Relaxed surfaces of Ta2AlCo3 (P63/mmc)

Miller indices refer to the conventional cell with roughly a = 4.8 Å, c = 7.8 Å. A slab's termination, or an adsorbate's site, needn't be the most stable one. Unless it was free, the lattice is the bulk crystal's, which may come from another functional.

A (0001) slab (4 Al, 12 Co and 8 Ta atoms, net moment 6.8 μB), relaxed in r2SCAN with the first 8 atoms held:
24
Lattice="4.7846 0 0 2.3923 4.308 0 0 0 28.8077" pbc="T T F"
Ta 2.392 1.439 12.738
Al 0 0 13.209
Ta 4.785 2.869 13.679
Co 1.235 0.735 15.128
Co 3.55 0.735 15.128
Co 2.392 2.83 15.128
Ta 4.785 2.869 16.577
Al 0 0 17.048
Co 1.229 0.766 7.571
Co 3.556 0.766 7.571
Co 2.392 2.853 7.624
Ta 4.785 2.9 8.764
Al 4.785 0.032 9.433
Ta 2.392 1.471 9.84
Co 4.785 1.5 11.294
Co 3.638 3.58 11.286
Co 5.931 3.58 11.286
Ta 2.392 1.432 17.519
Co 4.785 1.469 18.98
Co 3.59 3.6 19.006
Co 5.979 3.6 19.006
Ta 2.392 1.459 20.3
Ta 4.785 2.879 21.02
Al 4.785 0.041 21.152

A (11-20) slab (10 Al, 30 Co and 20 Ta atoms, net moment 12.3 μB), relaxed in r2SCAN:
60
Lattice="7.6782 0 0 0 8.3706 0 0 0 27.1432" pbc="T T F"
Co 5.759 0.128 7.532
Co 1.92 8.014 7.6
Al 0.025 4.056 8.544
Al 3.814 4.056 8.544
Ta 0.387 1.222 8.775
Ta 3.452 1.222 8.775
Co 5.759 2.616 8.817
Co 1.92 5.578 8.78
Ta 4.257 6.871 8.762
Ta 7.261 6.871 8.762
Co 1.92 3.283 9.805
Co 5.759 4.781 9.791
Co 5.759 0.53 9.888
Co 1.92 7.539 9.896
Co 1.92 1.267 11.122
Ta 4.292 2.606 11.117
Ta 7.226 2.606 11.117
Ta 0.442 5.404 11.094
Ta 3.397 5.404 11.094
Co 5.759 6.752 11.119
Al 3.841 8.185 11.176
Al 7.676 8.185 11.176
Co 1.92 3.281 12.274
Co 5.759 4.648 12.251
Co 5.759 0.544 12.39
Co 1.92 7.422 12.392
Ta 0.481 1.151 13.582
Ta 3.359 1.151 13.582
Co 5.759 2.508 13.578
Al 0 3.936 13.572
Al 3.839 3.936 13.572
Co 1.92 5.365 13.566
Ta 4.32 6.722 13.561
Ta 7.198 6.722 13.561
Co 5.759 0.45 14.752
Co 1.92 7.329 14.753
Co 1.92 3.224 14.892
Co 5.759 4.591 14.869
Co 1.92 1.12 16.024
Ta 4.281 2.468 16.049
Ta 7.236 2.468 16.049
Ta 0.453 5.267 16.026
Ta 3.386 5.267 16.026
Co 5.759 6.606 16.022
Al 0.002 8.059 15.967
Al 3.837 8.059 15.967
Co 5.759 0.334 17.247
Co 5.759 4.589 17.338
Co 1.92 7.342 17.256
Co 1.92 3.092 17.352
Co 1.92 5.256 18.326
Ta 0.417 1.002 18.381
Ta 3.422 1.002 18.381
Co 5.759 2.295 18.364
Ta 4.226 6.651 18.369
Ta 7.291 6.651 18.369
Al 3.864 3.816 18.599
Al 7.653 3.816 18.599
Co 5.759 8.229 19.544
Co 1.92 7.744 19.611

A (11-22) slab (10 Al, 30 Co and 20 Ta atoms, net moment 18.1 μB), relaxed in r2SCAN:
60
Lattice="8.3706 0 0 -0.166 9.122 0 0 0 25.2723" pbc="T T F"
Co 1.568 4.7 7.786
Al 0.079 6.592 8.333
Al 4.258 1.828 8.352
Ta 5.675 6.04 8.416
Ta 7.105 1.517 8.468
Co 7.76 4.18 8.472
Co 3.656 4.255 8.457
Co 4.672 8.619 8.503
Co 0.999 9.002 8.52
Ta 1.516 2.383 8.946
Ta 2.931 6.795 8.868
Co 5.723 3.484 9.449
Co 6.967 8.118 9.4
Ta 2.961 0.153 10.374
Ta 1.487 4.833 10.363
Co 7.8 2.843 10.503
Co 0.784 7.381 10.54
Co 5.001 7.417 10.53
Al 0.193 0.536 10.596
Co 3.65 2.767 10.557
Al 4.304 5.099 10.62
Ta 5.764 0.931 10.829
Ta 7.077 5.536 10.798
Co 1.618 2.213 11.608
Co 2.851 6.749 11.595
Ta 7.06 7.953 12.348
Ta 5.747 3.416 12.392
Co 3.669 1.533 12.603
Al 0.166 3.804 12.636
Co 0.84 6.12 12.608
Al 4.268 8.365 12.636
Co 7.863 1.488 12.665
Co 5.034 6.075 12.669
Ta 2.956 4.192 12.881
Ta 1.477 8.777 12.924
Co 5.851 0.859 13.677
Co 7.085 5.396 13.664
Ta 2.939 6.677 14.443
Ta 1.625 2.072 14.474
Co 3.701 0.191 14.742
Co 7.919 0.227 14.732
Al 4.398 2.509 14.653
Co 5.052 4.841 14.715
Al 0.14 7.072 14.676
Co 0.903 4.765 14.769
Ta 7.215 2.776 14.909
Ta 5.742 7.455 14.898
Co 2.98 4.124 15.823
Co 1.57 8.612 15.872
Ta 7.186 5.225 16.326
Ta 5.772 0.813 16.404
Co 0.943 3.428 16.8
Co 5.046 3.353 16.815
Ta 1.598 6.091 16.804
Co 7.537 7.728 16.752
Co 3.865 8.111 16.769
Al 0.253 1.017 16.939
Ta 3.028 1.568 16.857
Al 4.445 5.78 16.92
Co 7.134 2.908 17.487

A (10-11) slab (6 Al, 18 Co and 12 Ta atoms, net moment 8.8 μB), relaxed in r2SCAN with the first 12 atoms held:
36
Lattice="4.7846 0 0 2.3923 8.8042 0 0 0 25.5394" pbc="T T F"
Ta 4.785 0.125 11.207
Co 1.158 2.554 11.763
Co 3.627 2.554 11.763
Al 2.392 4.588 12.061
Co 3.627 6.622 12.359
Co 5.942 6.622 12.359
Ta 2.392 0.247 12.915
Ta 4.785 4.295 13.546
Co 4.785 1.529 13.59
Al 2.392 7.936 13.939
Ta 2.392 2.774 14.332
Co 2.392 5.539 14.289
Ta 2.392 2.29 7.775
Al 4.785 6.773 8.048
Co 3.634 4.577 8.073
Co 5.935 4.577 8.073
Co 1.129 0.039 8.608
Co 3.656 0.039 8.608
Ta 4.785 2.353 9.283
Ta 2.392 6.404 9.551
Co 2.392 3.625 9.866
Al 2.392 1.205 10.263
Co 4.785 7.564 10.422
Ta 4.785 4.965 10.555
Ta 4.785 6.844 14.974
Co 1.24 0.458 15.54
Co 3.545 0.458 15.54
Al 4.785 2.515 15.718
Co 3.582 4.556 16.204
Co 5.987 4.556 16.204
Ta 2.392 6.842 16.61
Ta 2.392 2.342 17.176
Co 4.785 8.253 17.416
Ta 4.785 0.627 17.736
Al 4.785 5.915 17.827
Co 4.785 3.144 18.027

A (10-12) slab (8 Al, 24 Co and 16 Ta atoms, net moment 17 μB), relaxed in r2SCAN:
48
Lattice="4.7846 0 0 0 11.5409 0 0 0 26.1166" pbc="T T F"
Co 1.169 0.021 7.937
Co 3.616 0.021 7.937
Ta 0 2.848 7.883
Co 0 5.292 8.478
Al 0 7.592 8.522
Ta 2.392 9.124 8.477
Al 2.392 1.923 8.77
Co 0 9.969 9.134
Ta 2.392 6.037 9.327
Co 1.18 3.696 9.75
Co 3.604 3.696 9.75
Ta 0 1.103 10.042
Ta 2.392 11.034 10.408
Co 1.213 8.338 10.603
Co 3.572 8.338 10.603
Ta 0 5.875 11.02
Co 2.392 2.085 11.197
Al 0 10.193 11.613
Al 2.392 4.462 11.654
Co 2.392 6.853 12.071
Ta 0 3.062 12.191
Co 1.237 0.492 12.578
Co 3.547 0.492 12.578
Ta 2.392 9.42 12.899
Ta 0 7.797 13.218
Co 1.155 5.185 13.539
Co 3.629 5.185 13.539
Ta 2.392 2.614 13.925
Co 0 10.364 14.046
Al 0 1.214 14.463
Al 2.392 7.024 14.504
Co 0 3.591 14.919
Ta 2.392 11.342 15.097
Co 1.179 8.879 15.514
Co 3.605 8.879 15.514
Ta 0 6.183 15.709
Ta 2.392 4.573 16.074
Co 1.212 1.98 16.366
Co 3.573 1.98 16.366
Ta 0 11.181 16.789
Co 2.392 7.248 16.983
Al 0 3.753 17.347
Co 2.392 0.385 17.638
Ta 0 8.093 17.64
Al 2.392 9.626 17.595
Ta 2.392 2.828 18.234
Co 1.224 5.656 18.179
Co 3.561 5.656 18.179

A (10-10) slab (12 Al, 36 Co and 24 Ta atoms, net moment 17.7 μB), relaxed in r2SCAN:
72
Lattice="7.6782 0 0 0 9.5692 0 0 0 27.8241" pbc="T T F"
Al 0.004 0.004 7.492
Al 3.835 0.004 7.492
Co 5.759 1.231 8.255
Co 5.759 3.647 8.322
Co 5.759 5.925 8.315
Co 5.759 8.365 8.256
Co 1.92 0.013 8.828
Co 1.92 4.732 8.791
Ta 0.421 2.399 8.988
Ta 3.418 2.399 8.988
Ta 0.398 7.186 8.999
Ta 3.441 7.186 8.999
Co 5.759 2.409 10.321
Co 5.759 7.175 10.314
Ta 4.285 0.007 10.362
Ta 7.232 0.007 10.362
Ta 4.275 4.784 10.377
Ta 7.242 4.784 10.377
Co 1.92 5.959 10.925
Co 1.92 1.175 10.967
Co 1.92 3.62 10.98
Co 1.92 8.402 10.959
Al 0.011 2.388 11.779
Al 3.828 2.388 11.779
Al 0.011 7.184 11.776
Al 3.829 7.184 11.776
Co 5.759 1.157 12.512
Co 5.759 3.628 12.505
Co 5.759 5.943 12.503
Co 5.759 8.421 12.517
Ta 0.479 0.002 13.193
Ta 3.36 0.002 13.193
Co 1.92 2.397 13.223
Ta 0.475 4.784 13.192
Ta 3.364 4.784 13.192
Co 1.92 7.158 13.204
Co 5.759 0.019 14.62
Ta 4.315 2.393 14.632
Ta 7.203 2.393 14.632
Co 5.759 4.78 14.602
Ta 4.318 7.175 14.631
Ta 7.2 7.175 14.631
Co 1.92 1.234 15.321
Co 1.92 3.549 15.319
Co 1.92 6.02 15.312
Co 1.92 8.325 15.308
Al 3.85 4.789 16.045
Al 7.668 4.789 16.045
Al 3.85 9.562 16.048
Al 7.668 9.562 16.048
Co 5.759 3.557 16.844
Co 5.759 1.218 16.899
Co 5.759 6.002 16.857
Co 5.759 8.344 16.865
Ta 0.436 2.393 17.447
Ta 3.403 2.393 17.447
Co 1.92 0.002 17.51
Co 1.92 4.768 17.503
Ta 0.446 7.17 17.462
Ta 3.393 7.17 17.462
Ta 4.26 4.778 18.836
Ta 7.257 4.778 18.836
Ta 4.238 9.561 18.826
Ta 7.28 9.561 18.826
Co 5.759 2.445 19.033
Co 5.759 7.164 18.997
Co 1.92 1.252 19.509
Co 1.92 3.53 19.502
Co 1.92 5.946 19.57
Co 1.92 8.381 19.568
Al 3.843 7.173 20.332
Al 7.674 7.173 20.332

A (11-21) slab (10 Al, 30 Co and 20 Ta atoms, net moment 12.8 μB), relaxed in r2SCAN with the first 21 atoms held:
60
Lattice="8.3706 0 0 4.1023 8.0634 0 0 0 26.5852" pbc="T T F"
Ta 5.745 5.36 11.402
Al 8.537 5.807 11.549
Ta 11.329 6.255 11.695
Co 3.674 3.614 12.101
Co 7.1 7.634 12.14
Co 7.856 3.593 12.168
Ta 7.226 0.951 12.58
Al 4.434 1.4 12.721
Ta 1.642 1.849 12.862
Co 5.871 3.229 13.302
Co 9.297 7.248 13.341
Co 5.115 7.27 13.274
Ta 10.013 4.608 13.747
Al 4.434 5.055 13.893
Ta 7.226 5.503 14.04
Co 7.942 2.863 14.446
Co 3.754 2.841 14.512
Co 11.368 6.882 14.484
Ta 3.124 0.199 14.925
Al 0.332 0.648 15.066
Ta 5.911 1.097 15.207
Co 8.239 5.122 7.579
Co 2.759 1.054 7.748
Al 4.38 2.901 7.928
Ta 7.155 2.485 8.151
Ta 9.919 3.36 8.431
Co 4.936 0.62 8.61
Co 0.774 0.812 8.602
Co 5.791 4.614 8.786
Al 4.288 6.526 9.046
Ta 9.843 6.223 9.15
Ta 7.053 6.886 9.277
Co 3.6 4.327 9.731
Co 7.102 0.301 9.751
Co 7.844 4.31 9.79
Ta 3.017 1.641 10.241
Al 8.574 2.105 10.484
Ta 5.773 2.578 10.556
Co 9.223 8.026 10.934
Co 9.988 3.979 10.992
Co 5.035 7.924 10.955
Co 1.763 2.485 15.618
Co 9.349 6.573 15.645
Co 5.206 6.489 15.683
Ta 5.879 3.876 16.05
Al 8.674 4.359 16.146
Ta 3.098 4.774 16.331
Co 8.01 2.154 16.822
Co 3.786 2.073 16.864
Co 7.255 6.133 16.932
Ta 11.422 7.582 17.221
Ta 1.76 0.148 17.454
Al 8.69 7.957 17.587
Co 6.09 1.804 17.899
Co 9.674 5.585 17.983
Co 4.916 5.843 17.967
Ta 1.669 2.956 18.118
Ta 7.227 4.156 18.432
Al 4.496 3.557 18.593
Co 8.462 1.184 18.951

A (10-13) slab (10 Al, 30 Co and 20 Ta atoms, net moment 20.1 μB), relaxed in r2SCAN with the first 19 atoms held:
60
Lattice="4.7846 0 0 2.3923 15.0329 0 0 0 25.6973" pbc="T T F"
Co 3.55 12.942 10.925
Co 6.019 12.942 10.925
Ta 2.392 0.483 11.081
Co 4.785 4.212 11.646
Al 2.392 7.625 11.851
Co 4.785 11.039 12.055
Ta 2.392 14.768 12.621
Co 1.235 2.309 12.776
Co 3.55 2.309 12.776
Ta 2.392 4.919 12.911
Ta 4.785 6.629 12.991
Al 4.785 13.29 12.951
Co 3.627 9.238 13.126
Co 5.942 9.238 13.126
Ta 2.392 11.812 13.281
Co 2.392 0.508 13.847
Al 4.785 3.922 14.051
Co 2.392 7.336 14.256
Ta 4.785 11.064 14.821
Al 2.392 14.942 7.393
Co 2.392 3.356 7.861
Al 2.392 5.619 8.312
Ta 4.785 7.088 8.562
Co 3.567 9.613 8.585
Co 6.003 9.613 8.585
Co 1.246 1.529 8.72
Co 3.538 1.529 8.72
Ta 2.392 12.505 8.705
Ta 4.785 14.163 8.7
Ta 4.785 4.055 8.866
Co 2.392 7.811 9.375
Al 4.785 11.438 9.538
Co 2.392 14.707 9.868
Ta 2.392 3.437 10.412
Co 1.182 5.972 10.525
Co 3.603 5.972 10.525
Al 4.785 1.944 10.753
Ta 4.785 8.69 10.782
Ta 2.392 10.378 10.8
Co 3.558 13.631 14.961
Co 6.011 13.631 14.961
Ta 4.785 1.174 15.093
Ta 2.392 2.857 15.121
Al 2.392 9.618 15.122
Co 1.207 5.58 15.369
Co 3.577 5.58 15.369
Ta 4.785 8.106 15.482
Co 2.392 11.901 16.214
Al 2.392 0.126 16.339
Co 4.785 3.74 16.528
Ta 2.392 7.514 17.046
Co 3.614 10.028 17.123
Co 5.955 10.028 17.123
Ta 4.785 12.422 17.119
Ta 2.392 14.117 17.141
Co 1.179 1.949 17.323
Co 3.605 1.949 17.323
Ta 2.392 4.512 17.314
Al 4.785 5.946 17.583
Co 4.785 8.214 18.013

A (20-23) slab (14 Al, 42 Co and 28 Ta atoms, net moment 24.8 μB), relaxed in r2SCAN with the first 29 atoms held:
84
Lattice="4.7846 0 0 2.3923 20.0713 0 0 0 26.3308" pbc="T T F"
Ta 2.392 5.308 11.326
Ta 2.392 18.948 11.544
Ta 2.392 10.099 11.596
Al 2.392 14.523 11.57
Ta 4.785 3.667 11.814
Co 3.627 16.465 12.244
Co 5.942 16.465 12.244
Co 4.785 6.392 12.289
Al 4.785 8.812 12.394
Co 1.158 1.159 12.545
Co 3.627 1.159 12.545
Co 4.785 11.232 12.5
Ta 4.785 13.957 12.974
Al 2.392 3.101 13.218
Ta 2.392 7.525 13.192
Ta 4.785 18.748 13.244
Ta 2.392 12.316 13.462
Co 1.158 5.043 13.892
Co 3.627 5.043 13.892
Co 2.392 15.04 13.937
Al 2.392 17.461 14.042
Co 2.392 19.881 14.148
Co 1.235 9.807 14.193
Co 3.55 9.807 14.193
Ta 4.785 2.534 14.622
Ta 4.785 16.174 14.84
Ta 4.785 7.325 14.892
Al 4.785 11.749 14.866
Ta 2.392 0.893 15.11
Al 4.785 2.805 7.41
Co 4.785 5.559 7.634
Co 3.594 15.312 7.85
Co 5.975 15.312 7.85
Al 4.785 17.481 8.099
Ta 4.785 7.961 8.321
Ta 2.392 1.739 8.458
Ta 2.392 6.224 8.619
Ta 4.785 12.964 8.649
Co 2.392 9.018 8.864
Al 2.392 11.389 8.928
Co 3.515 19.389 8.959
Co 6.054 19.389 8.959
Co 1.212 3.897 9.174
Co 3.573 3.897 9.174
Co 2.392 13.856 9.18
Ta 2.392 16.849 9.532
Ta 4.785 10.24 9.943
Ta 4.785 1.461 10.016
Al 4.785 5.797 10.011
Ta 4.785 15.238 10.209
Co 1.236 7.783 10.573
Co 3.549 7.783 10.573
Co 4.785 17.817 10.555
Al 2.392 0.16 10.786
Co 2.392 2.604 10.831
Co 3.599 12.536 10.864
Co 5.97 12.536 10.864
Co 2.392 3.577 15.601
Co 3.578 13.735 15.572
Co 5.991 13.735 15.572
Al 2.392 6.025 15.652
Co 2.392 8.443 15.874
Co 3.63 18.494 15.858
Co 5.939 18.494 15.858
Ta 2.392 11.017 16.228
Al 4.785 0.408 16.424
Ta 4.785 4.725 16.42
Ta 2.392 16.03 16.497
Ta 4.785 9.395 16.914
Co 1.161 2.339 17.323
Co 3.624 2.339 17.323
Co 4.785 12.411 17.257
Co 1.12 6.874 17.477
Co 3.664 6.874 17.477
Al 4.785 14.883 17.514
Co 4.785 17.255 17.559
Ta 2.392 13.302 17.782
Ta 4.785 20.067 17.821
Ta 2.392 4.441 17.92
Ta 2.392 18.303 18.121
Al 2.392 8.773 18.338
Co 3.582 10.95 18.58
Co 5.987 10.95 18.58
Co 4.785 0.573 18.778

A (20-21) slab (10 Al, 30 Co and 20 Ta atoms, net moment 17.8 μB), relaxed in r2SCAN with the first 20 atoms held:
60
Lattice="4.7846 0 0 2.3923 15.9493 0 0 0 24.7939" pbc="T T F"
Ta 4.785 6.165 10.646
Al 2.392 2.533 11.122
Ta 2.392 14.85 11.598
Ta 4.785 10.768 11.937
Co 2.392 0.285 12.026
Co 3.627 8.276 11.97
Co 5.942 8.276 11.97
Al 2.392 6.229 12.159
Co 1.158 4.182 12.348
Co 3.627 4.182 12.348
Co 2.392 12.173 12.292
Ta 4.785 1.691 12.381
Ta 4.785 13.557 12.72
Al 2.392 9.926 13.196
Ta 4.785 6.294 13.672
Ta 2.392 2.211 14.011
Co 3.627 15.669 14.044
Co 5.942 15.669 14.044
Co 2.392 7.678 14.1
Al 2.392 13.622 14.233
Al 4.785 7.162 7.727
Ta 2.392 0.086 7.766
Co 4.785 1.561 7.828
Co 3.503 9.306 8.005
Co 6.066 9.306 8.005
Ta 2.392 12.008 8.118
Co 4.785 13.438 8.129
Co 1.156 5.062 8.194
Co 3.628 5.062 8.194
Ta 2.392 2.808 8.347
Ta 2.392 14.75 8.719
Al 4.785 11.075 9.068
Ta 2.392 7.165 9.229
Co 1.167 0.871 9.893
Co 3.618 0.871 9.893
Ta 4.785 3.314 9.91
Co 4.785 8.67 9.897
Co 2.392 4.779 10.224
Al 4.785 14.735 10.173
Ta 2.392 10.089 10.343
Co 3.554 12.69 10.284
Co 6.015 12.69 10.284
Co 4.785 3.674 14.393
Co 3.62 11.568 14.442
Co 5.949 11.568 14.442
Ta 4.785 9.119 14.456
Ta 2.392 5.094 14.924
Al 4.785 1.319 15.271
Ta 4.785 13.653 15.65
Ta 2.392 9.562 16.01
Co 1.197 7.209 16.102
Co 3.588 7.209 16.102
Co 2.392 14.955 16.23
Ta 2.392 0.429 16.301
Co 1.308 3.009 16.37
Co 3.476 3.009 16.37
Al 4.785 5.135 16.454
Co 4.785 11.114 16.52
Ta 2.392 12.318 16.624
Al 4.785 8.924 17.356

A (11-23) slab (12 Al, 36 Co and 24 Ta atoms, net moment 17.1 μB), relaxed in r2SCAN with the first 29 atoms held:
72
Lattice="8.3706 0 0 3.9363 10.655 0 0 0 25.4567" pbc="T T F"
Ta 9.847 6.934 10.765
Co 7.1 3.498 10.888
Co 7.69 8.805 10.909
Co 3.508 8.854 10.858
Ta 1.642 0.074 10.999
Al 4.434 0.411 11.327
Ta 7.226 0.749 11.656
Co 5.115 2.672 11.746
Co 9.297 2.623 11.797
Co 5.705 7.979 11.767
Ta 2.958 4.544 11.89
Al 8.537 4.885 12.215
Ta 5.745 5.226 12.539
Co 7.776 7.147 12.633
Co 2.997 1.791 12.662
Co 3.588 7.098 12.683
Ta 9.847 9.022 12.774
Al 4.268 9.359 13.102
Ta 7.06 9.696 13.43
Co 1.012 0.965 13.521
Co 9.974 6.272 13.542
Co 5.195 0.916 13.571
Ta 7.226 2.837 13.665
Al 4.434 3.178 13.989
Ta 1.642 3.519 14.314
Co 7.266 0.084 14.437
Co 3.674 5.44 14.407
Co 7.856 5.391 14.458
Ta 5.745 7.314 14.548
Al 4.391 3.693 7.713
Ta 1.562 3.71 7.775
Co 1.692 0.893 8.302
Co 5.216 6.146 8.284
Co 9.032 6.06 8.284
Ta 6.999 4.186 8.526
Ta 11.191 7.943 8.566
Al 8.354 8.35 8.565
Co 2.928 5.24 8.972
Co 11.95 10.434 9.002
Ta 5.577 8.645 9.138
Co 7.572 10.627 9.134
Ta 5.788 1.627 9.279
Al 8.519 2.098 9.545
Ta 3.003 2.436 9.864
Co 9.838 9.693 9.93
Co 5.025 4.29 10.007
Co 9.27 4.392 9.97
Ta 7.07 6.346 10.236
Al 4.283 6.55 10.464
Al 8.543 7.667 14.847
Ta 2.971 7.893 15.152
Co 9.172 9.961 15.341
Ta 3.154 1.132 15.418
Co 5.859 4.527 15.394
Co 5.03 9.872 15.363
Al 8.685 1.51 15.706
Ta 5.903 1.978 16.143
Co 3.638 3.625 16.213
Co 7.92 3.782 16.323
Ta 9.963 5.584 16.3
Co 7.121 9.025 16.28
Al 4.404 5.851 16.778
Ta 7.188 6.259 16.791
Ta 11.27 10.088 16.963
Co 1.63 2.956 17.056
Co 9.169 8.053 17.117
Co 5.097 8.171 17.098
Ta 1.782 0.037 17.612
Co 2.913 7.597 17.672
Al 8.606 10.393 17.719
Co 3.677 1.871 17.78
Co 7.965 1.706 17.924

A (21-30) slab (14 Al, 42 Co and 28 Ta atoms, net moment 19 μB), relaxed in r2SCAN with the first 38 atoms held:
84
Lattice="7.6782 0 0 0 12.7137 0 0 0 27.2714" pbc="T T F"
Al 0 9.003 11.204
Al 3.839 9.003 11.204
Co 5.759 1.292 11.435
Co 5.759 7.592 11.477
Ta 0.471 6.265 11.747
Ta 3.368 6.265 11.747
Co 1.92 12.592 11.715
Ta 4.31 3.529 12.282
Ta 7.207 3.529 12.282
Co 5.759 9.916 12.314
Co 1.92 2.202 12.552
Co 1.92 8.502 12.594
Al 0 0.791 12.825
Al 3.839 0.791 12.825
Co 5.759 5.793 13.056
Co 5.759 12.094 13.098
Co 1.92 4.38 13.336
Ta 0.471 10.766 13.369
Ta 3.368 10.766 13.369
Co 5.759 1.704 13.935
Ta 4.31 8.031 13.903
Ta 7.207 8.031 13.903
Co 1.92 0.29 14.215
Co 1.92 6.703 14.173
Al 0 5.293 14.446
Al 3.839 5.293 14.446
Co 5.759 3.882 14.72
Co 5.759 10.295 14.677
Ta 0.471 2.554 14.99
Ta 3.368 2.554 14.99
Co 1.92 8.882 14.958
Ta 4.31 12.533 15.524
Ta 7.207 12.533 15.524
Co 5.759 6.205 15.556
Co 1.92 4.792 15.837
Co 1.92 11.205 15.794
Al 0 9.794 16.068
Al 3.839 9.794 16.068
Co 5.759 8.637 7.632
Co 1.92 8.201 7.764
Co 5.759 11.194 8.269
Ta 0.403 9.94 8.638
Ta 3.436 9.94 8.638
Ta 4.24 7.269 9.13
Ta 7.277 7.269 9.13
Co 5.759 0.524 9.2
Co 1.92 12.31 9.293
Co 1.92 5.973 9.401
Al 0.026 4.463 9.473
Al 3.813 4.463 9.473
Co 5.759 9.506 9.854
Co 5.759 3.121 9.967
Co 1.92 8.114 10.115
Ta 0.396 1.72 10.216
Ta 3.443 1.72 10.216
Co 5.759 5.409 10.588
Ta 4.271 11.726 10.705
Ta 7.247 11.726 10.705
Co 1.92 3.917 10.868
Co 1.92 10.424 10.892
Co 5.759 2.148 16.386
Co 5.759 8.367 16.373
Ta 0.461 7.074 16.564
Ta 3.378 7.074 16.564
Co 1.92 0.671 16.683
Ta 4.255 4.367 17.057
Ta 7.262 4.367 17.057
Co 5.759 10.668 17.163
Co 1.92 2.966 17.373
Co 1.92 9.324 17.428
Al 3.881 1.618 17.781
Al 7.637 1.618 17.781
Co 5.759 0.09 17.864
Co 5.759 6.535 17.975
Ta 0.416 11.538 18.141
Ta 3.423 11.538 18.141
Co 1.92 5.192 18.175
Ta 4.222 8.844 18.659
Ta 7.295 8.844 18.659
Co 1.92 7.491 18.898
Al 3.856 6.105 19.267
Al 7.661 6.105 19.267
Co 5.759 10.631 19.499
Co 1.92 10.168 19.66
